Relaxed structures: RuTlOCl4

One point defect at a time was put into a sheet of RuTlOCl4: Ru vacancy; Cl vacancy; Tl vacancy. The perfect cell has 28 atoms. Its lattice was held, and the atoms relaxed.

A sheet of RuTlOCl4, relaxed in r2SCAN:
28
Lattice="7.0876 -7.3297 0 7.0876 7.3297 0 0 0 16.3629" pbc="T T F"
Cl 1.848 -1.832 6.545
Cl 5.24 -1.832 6.545
Cl 8.935 -1.832 6.545
Cl 12.328 -1.832 6.545
Cl 1.848 1.832 6.545
Cl 5.24 1.832 6.545
Cl 8.935 1.832 6.545
Cl 12.328 1.832 6.545
O 3.544 -3.665 8.181
Tl 7.088 -3.665 8.181
Ru 3.544 -1.832 8.181
Ru 10.631 -1.832 8.181
Tl 0 0 8.181
O 3.544 0 8.181
Tl 7.088 0 8.181
O 10.631 0 8.181
Ru 3.544 1.832 8.181
Ru 10.631 1.832 8.181
O 3.544 3.665 8.181
Tl 7.088 3.665 8.181
Cl 1.848 -1.832 9.818
Cl 5.24 -1.832 9.818
Cl 8.935 -1.832 9.818
Cl 12.328 -1.832 9.818
Cl 1.848 1.832 9.818
Cl 5.24 1.832 9.818
Cl 8.935 1.832 9.818
Cl 12.328 1.832 9.818

A sheet of RuTlOCl4, relaxed in r2SCAN+SOC:
28
Lattice="7.081 -7.3291 0 7.081 7.3291 0 0 0 16.3629" pbc="T T F"
Cl 1.842 -1.832 6.547
Cl 5.239 -1.832 6.547
Cl 8.923 -1.832 6.547
Cl 12.32 -1.832 6.547
Cl 1.842 1.832 6.547
Cl 5.239 1.832 6.547
Cl 8.923 1.832 6.547
Cl 12.32 1.832 6.547
O 3.54 -3.665 8.181
Tl 7.081 -3.665 8.181
Ru 3.54 -1.832 8.181
Ru 10.621 -1.832 8.181
Tl 0 0 8.181
O 3.54 0 8.181
Tl 7.081 0 8.181
O 10.621 0 8.181
Ru 3.54 1.832 8.181
Ru 10.621 1.832 8.181
O 3.54 3.665 8.181
Tl 7.081 3.665 8.181
Cl 1.842 -1.832 9.816
Cl 5.239 -1.832 9.816
Cl 8.923 -1.832 9.816
Cl 12.32 -1.832 9.816
Cl 1.842 1.832 9.816
Cl 5.239 1.832 9.816
Cl 8.923 1.832 9.816
Cl 12.32 1.832 9.816

A neutral Ru vacancy in a sheet of RuTlOCl4, 28-atom cell, relaxed in r2SCAN:
27
Lattice="7.0876 -7.3297 0 7.0876 7.3297 0 0 0 16.3629" pbc="T T F"
Cl 8.579 -1.832 6.424
Cl 5.596 5.497 6.424
Cl 1.828 -1.832 6.602
Cl 5.26 -1.832 6.602
Cl 1.774 1.833 6.578
Cl 5.314 1.833 6.578
Cl 8.861 1.832 6.578
Cl 12.402 1.832 6.578
Tl 7.41 -3.542 8.181
Ru 3.544 -1.832 8.181
Tl 7.41 -0.123 8.181
Tl 13.853 -0.123 8.181
O 3.544 0.027 8.181
O 10.631 0.139 8.181
Ru 3.544 1.832 8.181
Ru 10.631 1.833 8.181
O 3.544 3.526 8.181
O 10.631 3.637 8.181
Tl 6.765 3.788 8.181
Cl 1.828 -1.832 9.76
Cl 5.26 -1.832 9.76
Cl 1.774 1.833 9.785
Cl 5.314 1.833 9.785
Cl 8.861 1.832 9.785
Cl 12.402 1.832 9.785
Cl 8.579 -1.832 9.939
Cl 5.596 5.497 9.939

A neutral Ru vacancy in a sheet of RuTlOCl4, 28-atom cell, relaxed in r2SCAN+SOC:
27
Lattice="7.081 -7.3291 0 7.081 7.3291 0 0 0 16.3629" pbc="T T F"
Cl 8.574 -1.832 6.429
Cl 5.588 5.497 6.429
Cl 1.823 -1.832 6.603
Cl 5.258 -1.832 6.603
Cl 1.773 1.835 6.578
Cl 5.308 1.835 6.578
Cl 8.854 1.83 6.578
Cl 12.389 1.83 6.578
Tl 7.418 -3.538 8.181
Ru 3.54 -1.832 8.181
Tl 7.418 -0.126 8.181
Tl 13.825 -0.126 8.181
O 3.54 0.028 8.181
O 10.621 0.138 8.181
Ru 3.54 1.832 8.181
Ru 10.621 1.833 8.181
O 3.54 3.527 8.181
O 10.621 3.637 8.181
Tl 6.744 3.791 8.181
Cl 1.823 -1.832 9.76
Cl 5.258 -1.832 9.76
Cl 1.773 1.835 9.785
Cl 5.308 1.835 9.785
Cl 8.854 1.83 9.785
Cl 12.389 1.83 9.785
Cl 8.574 -1.832 9.934
Cl 5.588 5.497 9.934

A neutral Cl vacancy in a sheet of RuTlOCl4, 28-atom cell, relaxed in r2SCAN:
27
Lattice="7.0876 -7.3297 0 7.0876 7.3297 0 0 0 16.3629" pbc="T T F"
Cl 9.001 -1.832 6.402
Cl 12.365 -1.832 6.431
Cl 5.155 -1.832 6.499
Cl 1.805 -1.832 6.625
Cl 1.858 1.769 6.564
Cl 12.314 1.791 6.57
Cl 5.226 1.874 6.57
Cl 8.945 1.896 6.564
Ru 10.736 -1.832 7.968
Tl 7.022 -3.663 8.08
O 10.604 -3.632 8.14
Tl 7.022 -0.002 8.08
O 10.604 -0.032 8.14
O 3.541 -3.658 8.237
Ru 3.538 -1.832 8.226
O 3.541 -0.007 8.237
Ru 3.531 1.841 8.221
Ru 10.619 1.824 8.221
Tl 0.073 0.06 8.287
Tl 7.161 3.605 8.287
Cl 12.323 -1.832 9.71
Cl 1.87 -1.832 9.903
Cl 5.248 -1.832 9.857
Cl 8.952 1.778 9.877
Cl 12.304 1.777 9.858
Cl 1.864 1.887 9.877
Cl 5.216 1.888 9.858

A neutral Cl vacancy in a sheet of RuTlOCl4, 28-atom cell, relaxed in PBEsol:
27
Lattice="7.0207 -7.3045 0 7.0207 7.3045 0 0 0 16.3629" pbc="T T F"
Cl 5.151 -1.826 6.516
Cl 8.842 -1.826 6.526
Cl 12.247 -1.826 6.472
Cl 1.811 -1.826 6.628
Cl 1.828 1.773 6.581
Cl 12.194 1.768 6.58
Cl 5.173 1.884 6.58
Cl 8.848 1.88 6.581
Ru 10.628 -1.826 8.009
Tl 6.931 -3.699 8.078
Tl 6.931 0.047 8.078
O 3.524 -3.648 8.225
O 10.492 -3.623 8.169
Ru 3.531 -1.826 8.211
O 3.524 -0.005 8.225
O 10.492 -0.029 8.169
Ru 3.493 1.838 8.216
Ru 10.513 1.814 8.216
Tl 0.074 0.035 8.261
Tl 7.095 3.617 8.261
Cl 12.229 -1.826 9.698
Cl 5.253 -1.826 9.804
Cl 8.844 1.784 9.843
Cl 12.199 1.769 9.828
Cl 1.823 1.868 9.843
Cl 5.178 1.884 9.828
Cl 1.867 -1.826 9.864

A neutral Cl vacancy in a sheet of RuTlOCl4, 28-atom cell, relaxed in r2SCAN+SOC:
27
Lattice="7.081 -7.3291 0 7.081 7.3291 0 0 0 16.3629" pbc="T T F"
Cl 8.984 -1.832 6.411
Cl 12.352 -1.832 6.433
Cl 5.156 -1.832 6.498
Cl 1.802 -1.832 6.627
Cl 1.852 1.767 6.565
Cl 12.304 1.791 6.57
Cl 5.223 1.873 6.57
Cl 8.933 1.898 6.565
Ru 10.724 -1.832 7.971
Tl 7.009 -3.668 8.074
O 10.593 -3.633 8.141
Tl 7.009 0.003 8.074
O 10.593 -0.031 8.141
O 3.54 -3.658 8.238
Ru 3.539 -1.832 8.225
O 3.54 -0.007 8.238
Ru 3.527 1.841 8.221
Ru 10.608 1.823 8.221
Tl 0.076 0.058 8.29
Tl 7.157 3.606 8.29
Cl 12.315 -1.832 9.709
Cl 1.87 -1.832 9.903
Cl 5.253 -1.832 9.852
Cl 8.94 1.78 9.875
Cl 12.296 1.774 9.856
Cl 1.859 1.884 9.875
Cl 5.215 1.89 9.856

A neutral Tl vacancy in a sheet of RuTlOCl4, 28-atom cell, relaxed in r2SCAN:
27
Lattice="7.0876 -7.3297 0 7.0876 7.3297 0 0 0 16.3629" pbc="T T F"
Cl 1.848 -1.89 6.555
Cl 5.286 -1.869 6.578
Cl 8.889 -1.869 6.578
Cl 12.327 -1.89 6.555
Cl 1.848 1.89 6.555
Cl 5.286 1.869 6.578
Cl 8.889 1.869 6.578
Cl 12.327 1.89 6.555
Tl 7.088 -4.076 8.181
O 3.544 -3.665 8.181
Ru 3.553 -1.829 8.181
Ru 10.622 -1.829 8.181
O 3.549 0 8.181
Tl 7.088 0 8.181
O 10.626 0 8.181
Ru 3.553 1.829 8.181
Ru 10.622 1.829 8.181
O 3.544 3.665 8.181
Tl 7.088 4.076 8.181
Cl 1.848 -1.89 9.808
Cl 5.286 -1.869 9.785
Cl 8.889 -1.869 9.785
Cl 12.327 -1.89 9.808
Cl 1.848 1.89 9.808
Cl 5.286 1.869 9.785
Cl 8.889 1.869 9.785
Cl 12.327 1.89 9.808

A neutral Tl vacancy in a sheet of RuTlOCl4, 28-atom cell, relaxed in PBEsol:
27
Lattice="7.0207 -7.3045 0 7.0207 7.3045 0 0 0 16.3629" pbc="T T F"
Cl 1.83 -1.899 6.57
Cl 5.248 -1.852 6.6
Cl 8.793 -1.852 6.6
Cl 12.212 -1.899 6.57
Cl 1.83 1.899 6.57
Cl 5.248 1.852 6.6
Cl 8.793 1.852 6.6
Cl 12.212 1.899 6.57
Tl 7.021 -4.002 8.181
O 3.51 -3.652 8.181
Ru 3.516 -1.822 8.181
Ru 10.525 -1.822 8.181
O 3.506 0 8.181
Tl 7.021 0 8.181
O 10.535 0 8.181
Ru 3.516 1.822 8.181
Ru 10.525 1.822 8.181
O 3.51 3.652 8.181
Tl 7.021 4.002 8.181
Cl 1.83 -1.899 9.793
Cl 5.248 -1.852 9.763
Cl 8.793 -1.852 9.763
Cl 12.212 -1.899 9.793
Cl 1.83 1.899 9.793
Cl 5.248 1.852 9.763
Cl 8.793 1.852 9.763
Cl 12.212 1.899 9.793

A neutral Tl vacancy in a sheet of RuTlOCl4, 28-atom cell, relaxed in r2SCAN+SOC:
27
Lattice="7.081 -7.3291 0 7.081 7.3291 0 0 0 16.3629" pbc="T T F"
Cl 1.844 -1.895 6.554
Cl 5.288 -1.857 6.582
Cl 8.874 -1.857 6.582
Cl 12.318 -1.895 6.554
Cl 1.844 1.895 6.554
Cl 5.288 1.857 6.582
Cl 8.874 1.857 6.582
Cl 12.318 1.895 6.554
Tl 7.081 -4.109 8.181
O 3.54 -3.665 8.181
Ru 3.551 -1.829 8.181
Ru 10.611 -1.829 8.181
O 3.542 0 8.181
Tl 7.081 0 8.181
O 10.62 0 8.181
Ru 3.551 1.829 8.181
Ru 10.611 1.829 8.181
O 3.54 3.665 8.181
Tl 7.081 4.109 8.181
Cl 1.844 -1.895 9.809
Cl 5.288 -1.857 9.781
Cl 8.874 -1.857 9.781
Cl 12.318 -1.895 9.809
Cl 1.844 1.895 9.809
Cl 5.288 1.857 9.781
Cl 8.874 1.857 9.781
Cl 12.318 1.895 9.809
